Relaxed structures: I41md TaAs(103) on R-3m NaYS2(0001)

3 cells of TaAs(103) on 6 of NaYS2(0001), with [3-1-1] along [1-210]; the film is strained by +2.5% and −1.1% in the plane and −0.4% along its normal. The learned potential PET-MAD placed the film on the substrate, for up to three pairs of terminations. DFT then relaxed up to 6 Å on each side of the interface, with the rest of the substrate held and the rest of the film rigid, and the same atoms of each slab alone.

The interface (30 As, 18 Na, 36 S, 30 Ta and 18 Y atoms), relaxed in r2SCAN+rVV10:
132
Lattice="-7.9174 0 0 -1.9793 -10.285 0 0 0 46.08" pbc="T T F"
Na -7.947 -6.874 6.804
Na -2.009 -3.445 6.804
Na -3.988 -0.017 6.804
S -5.954 -8.008 8.153
S -1.971 -7.993 8.215
S -7.933 -4.58 8.153
S -3.95 -4.564 8.215
S -1.995 -1.152 8.153
S -5.93 -1.136 8.215
Y -7.94 -9.155 9.732
Y -3.941 -9.134 9.666
Y -5.92 -5.706 9.666
Y -2.002 -5.727 9.732
Y -7.899 -2.277 9.666
Y -3.981 -2.298 9.732
S -5.917 -10.271 11.208
S -3.982 -6.869 11.209
S -7.897 -6.843 11.208
S -5.961 -3.441 11.209
S -1.959 -3.414 11.208
S -0.023 -0.012 11.209
Na -5.938 -8 12.985
Na -1.979 -8 12.985
Na -7.917 -4.571 12.985
Na -3.959 -4.571 12.985
Na -5.938 -1.143 12.985
Na -1.979 -1.143 12.985
S -7.917 -9.142 14.747
S -3.959 -9.142 14.747
S -5.938 -5.714 14.747
S -1.979 -5.714 14.747
S -7.917 -2.286 14.747
S -3.959 -2.286 14.747
Y -7.917 -6.857 16.263
Y -3.959 -6.857 16.263
Y -5.938 -3.428 16.263
Y -1.979 -3.428 16.263
Y -3.959 0 16.263
Y 0 0 16.263
S -5.938 -8 17.778
S -1.979 -8 17.778
S -7.917 -4.571 17.778
S -3.959 -4.571 17.778
S -5.938 -1.143 17.778
S -1.979 -1.143 17.778
Na -7.917 -9.142 19.54
Na -3.959 -9.142 19.54
Na -5.938 -5.714 19.54
Na -1.979 -5.714 19.54
Na -7.917 -2.286 19.54
Na -3.959 -2.286 19.54
S -7.922 -6.86 21.288
S -3.944 -6.842 21.28
S -5.93 -3.415 21.302
S -1.989 -3.428 21.298
S -7.895 -0.013 21.303
S -3.971 -0.024 21.312
Y -5.909 -7.995 22.782
Y -1.993 -8.013 22.806
Y -7.905 -4.556 22.8
Y -3.979 -4.573 22.835
Y -1.953 -1.139 22.821
Y -5.954 -1.17 22.87
S -7.911 -9.153 24.32
S -3.933 -9.125 24.275
S -5.942 -5.72 24.289
S -1.992 -5.705 24.307
S -7.924 -2.311 24.363
S -3.938 -2.289 24.358
Na -7.957 -6.853 25.618
Na -5.826 -10.213 25.706
Na -1.989 -3.476 25.855
As -5.913 -4.595 27.866
As -5.274 -1.153 27.949
As -6.564 -8.004 27.96
As -3.201 -8.739 28.496
As -2.509 -5.333 28.51
As -1.892 -1.881 28.507
Ta -8.579 -9.367 28.779
Ta -7.869 -5.93 28.842
Ta -7.252 -2.557 28.756
Ta -5.373 -10.052 29.249
Ta -4.694 -6.62 29.228
Ta -4.062 -3.234 29.218
As -8.757 -7.557 30.587
As -8.097 -4.102 30.599
As -7.431 -0.702 30.559
Ta -2.974 -8.881 31.146
As -5.48 -8.242 31.137
As -4.822 -4.819 31.133
Ta -1.658 -2.012 31.141
As -4.166 -1.399 31.131
Ta -2.312 -5.445 31.151
Ta -7.623 -9.575 31.799
Ta -6.963 -6.14 31.803
Ta -6.303 -2.712 31.805
As -3.044 -7.075 33.075
As -2.384 -3.647 33.075
As -1.724 -0.218 33.075
Ta -5.175 -8.385 33.728
As -7.713 -7.77 33.71
Ta -4.515 -4.957 33.728
As -7.053 -4.342 33.71
Ta -3.855 -1.529 33.728
As -6.393 -0.913 33.71
Ta -1.934 -9.082 34.359
Ta -1.274 -5.653 34.359
Ta -0.614 -2.225 34.359
As -5.898 -10.017 35.657
As -5.238 -6.588 35.657
As -4.578 -3.16 35.657
As -2.072 -7.265 36.213
As -1.412 -3.837 36.213
As -0.752 -0.409 36.213
Ta -7.404 -7.914 36.332
Ta -6.744 -4.486 36.332
Ta -6.084 -1.057 36.332
Ta -4.224 -8.579 37.132
Ta -3.564 -5.151 37.132
Ta -2.904 -1.723 37.132
As -8.327 -9.5 38.303
As -7.668 -6.072 38.303
As -7.008 -2.643 38.303
Ta -1.836 -7.428 38.653
Ta -1.176 -3.999 38.653
Ta -0.516 -0.571 38.653
Ta -6.303 -8.132 38.933
Ta -5.643 -4.704 38.933
Ta -4.983 -1.275 38.933
As -4.808 -10.203 39.303
As -4.148 -6.775 39.303
As -3.488 -3.346 39.303

The strained slab of I41md TaAs(103) alone (30 As and 30 Ta atoms), relaxed in r2SCAN+rVV10:
60
Lattice="-7.9174 0 0 -1.9793 -10.285 0 0 0 25.6" pbc="T T F"
As -6.599 -8.007 7.084
As -5.939 -4.579 7.084
As -5.279 -1.151 7.084
As -3.199 -8.742 7.69
As -2.539 -5.314 7.69
As -1.879 -1.886 7.69
Ta -8.568 -9.382 7.973
Ta -7.908 -5.954 7.973
Ta -7.248 -2.526 7.973
Ta -5.382 -10.06 8.392
Ta -4.723 -6.632 8.392
Ta -4.063 -3.204 8.392
As -8.768 -7.549 9.763
As -8.108 -4.121 9.763
As -7.449 -0.693 9.763
Ta -2.988 -8.873 10.327
As -5.495 -8.247 10.303
Ta -2.328 -5.445 10.327
As -4.836 -4.819 10.303
Ta -1.668 -2.017 10.327
As -4.176 -1.39 10.303
Ta -7.634 -9.57 10.979
Ta -6.974 -6.142 10.98
Ta -6.314 -2.714 10.98
As -3.058 -7.074 12.25
As -2.399 -3.646 12.25
As -1.739 -0.218 12.25
Ta -5.189 -8.385 12.903
As -7.727 -7.769 12.885
Ta -4.529 -4.956 12.903
As -7.067 -4.341 12.885
Ta -3.87 -1.528 12.903
As -6.407 -0.913 12.885
Ta -1.948 -9.081 13.535
Ta -1.288 -5.653 13.535
Ta -0.628 -2.224 13.535
As -5.912 -10.016 14.833
As -5.252 -6.587 14.833
As -4.592 -3.159 14.833
As -2.086 -7.265 15.389
As -1.426 -3.836 15.389
As -0.766 -0.408 15.389
Ta -7.418 -7.913 15.508
Ta -6.758 -4.485 15.508
Ta -6.098 -1.056 15.508
Ta -4.238 -8.579 16.307
Ta -3.578 -5.15 16.307
Ta -2.919 -1.722 16.307
As -8.342 -9.499 17.478
As -7.682 -6.071 17.478
As -7.022 -2.642 17.478
Ta -1.85 -7.427 17.828
Ta -1.19 -3.998 17.828
Ta -0.531 -0.57 17.828
Ta -6.317 -8.131 18.108
Ta -5.657 -4.703 18.108
Ta -4.997 -1.275 18.108
As -4.822 -10.202 18.479
As -4.162 -6.774 18.479
As -3.502 -3.346 18.479
